Relaxed structures: P63/mmc BaNiO3(10-10) on P42/mnm MgF2(101)

1 cell of BaNiO3(10-10) on 1 of MgF2(101), with [0001] along [010]; the film is strained by −2.1% and −3.7% in the plane and +1.6% along its normal. The learned potential PET-MAD placed the film on the substrate, for up to three pairs of terminations. DFT then relaxed up to 6 Å on each side of the interface, with the rest of the substrate held and the rest of the film rigid, and the same atoms of each slab alone.

The interface (10 Ba, 32 F, 16 Mg, 10 Ni and 30 O atoms), relaxed in r2SCAN+rVV10:
98
Lattice="4.5863 0 0 0 5.495 0 0 0 57.6" pbc="T T F"
F 0.908 2.258 6.873
F 1.381 5.004 6.871
Mg 0.13 0.723 7.66
Mg 2.162 3.471 7.659
F 3.187 1.837 8.326
F 3.69 4.585 8.328
F 0.902 0.598 9.45
F 1.39 3.345 9.45
Mg 2.314 1.75 10.16
Mg 4.566 4.497 10.161
F 3.191 0.156 10.925
F 3.689 2.903 10.925
F 1.388 1.682 11.936
F 0.905 4.429 11.936
Mg 2.293 0.093 12.7
Mg 0 2.84 12.7
F 3.682 1.252 13.465
F 3.198 3.999 13.465
F 1.388 0.015 14.462
F 0.905 2.762 14.462
Mg 0 1.173 15.226
Mg 2.293 3.921 15.226
F 3.198 2.332 15.991
F 3.682 5.08 15.991
F 0.905 1.095 16.988
F 1.388 3.842 16.988
Mg 2.293 2.254 17.753
Mg 0 5.001 17.753
F 3.198 0.665 18.517
F 3.682 3.413 18.517
F 1.388 2.175 19.514
F 0.905 4.923 19.514
Mg 2.293 0.587 20.279
Mg 0 3.334 20.279
F 3.722 1.705 21.02
F 3.175 4.485 21.048
F 1.415 0.546 22.072
F 0.864 3.279 22.081
Mg 4.579 1.628 22.825
Mg 2.268 4.453 22.831
F 3.123 2.777 23.398
F 3.7 0.047 23.614
F 0.803 1.602 24.718
F 1.38 4.331 24.668
Mg 2.366 2.658 25.126
Mg 4.497 5.432 25.572
F 3.649 3.782 25.905
F 3.118 1.199 26.034
O 0.22 5.343 27.898
Ba 0.163 2.568 27.953
O 2.48 1.107 28.735
O 2.48 4.06 28.675
Ni 1.344 5.32 29.381
Ni 3.628 5.32 29.373
O 0.188 1.065 30.147
O 0.188 4.058 30.115
O 2.491 5.299 30.842
Ba 2.475 2.566 31.089
Ba 0.18 5.311 32.692
O 0.181 2.565 32.908
O 2.474 1.316 33.63
O 2.475 3.812 33.626
Ni 1.328 2.565 34.366
Ni 3.621 2.565 34.366
O 0.18 1.319 35.106
O 0.182 3.812 35.103
O 2.474 2.566 35.823
Ba 2.475 5.312 36.016
Ba 0.182 2.565 37.66
O 0.181 5.312 37.852
O 2.475 1.064 38.569
O 2.474 4.064 38.573
Ni 1.328 5.312 39.309
Ni 3.621 5.312 39.309
O 0.182 1.064 40.047
O 0.18 4.066 40.049
O 2.474 5.314 40.766
Ba 2.475 2.565 40.959
Ba 0.182 5.313 42.603
O 0.181 2.565 42.795
O 2.474 1.316 43.516
O 2.475 3.812 43.512
Ni 1.328 2.565 44.252
Ni 3.621 2.565 44.252
O 0.18 1.319 44.992
O 0.182 3.812 44.99
O 2.474 2.566 45.709
Ba 2.475 5.312 45.902
Ba 0.179 2.565 47.518
O 0.183 5.314 47.756
O 2.476 1.088 48.501
O 2.475 4.042 48.502
Ni 1.323 5.314 49.244
Ni 3.627 5.314 49.245
O 0.182 1.102 49.947
O 0.181 4.028 49.946
Ba 2.474 2.569 50.699
O 2.474 5.314 50.68

The strained slab of P63/mmc BaNiO3(10-10) alone (10 Ba, 10 Ni and 30 O atoms), relaxed in r2SCAN+rVV10:
50
Lattice="4.5863 0 0 0 5.495 0 0 0 35.84" pbc="T T F"
Ba 0.182 2.564 6.541
O 0.184 5.311 6.568
O 2.477 1.088 7.287
O 2.477 4.038 7.287
Ni 1.336 5.311 7.992
Ni 3.618 5.311 7.992
O 0.184 1.075 8.731
O 0.184 4.051 8.731
O 2.477 5.31 9.47
Ba 2.476 2.562 9.71
Ba 0.182 5.31 11.305
O 0.182 2.562 11.524
O 2.474 1.314 12.245
O 2.476 3.809 12.241
Ni 1.328 2.562 12.981
Ni 3.621 2.562 12.981
O 0.181 1.316 13.721
O 0.183 3.809 13.719
O 2.475 2.564 14.438
Ba 2.475 5.31 14.631
Ba 0.182 2.562 16.275
O 0.182 5.31 16.467
O 2.476 1.062 17.184
O 2.474 4.061 17.188
Ni 1.328 5.31 17.924
Ni 3.621 5.31 17.924
O 0.183 1.062 18.662
O 0.181 4.064 18.664
O 2.475 5.311 19.381
Ba 2.475 2.562 19.574
Ba 0.182 5.31 21.218
O 0.182 2.562 21.41
O 2.474 1.314 22.131
O 2.476 3.809 22.127
Ni 1.328 2.562 22.867
Ni 3.621 2.562 22.867
O 0.181 1.316 23.607
O 0.183 3.809 23.605
O 2.475 2.564 24.325
Ba 2.475 5.31 24.517
Ba 0.18 2.563 26.134
O 0.184 5.312 26.371
O 2.477 1.085 27.116
O 2.476 4.04 27.117
Ni 1.324 5.311 27.859
Ni 3.627 5.312 27.86
O 0.183 1.099 28.562
O 0.182 4.026 28.561
Ba 2.475 2.566 29.314
O 2.474 5.312 29.295
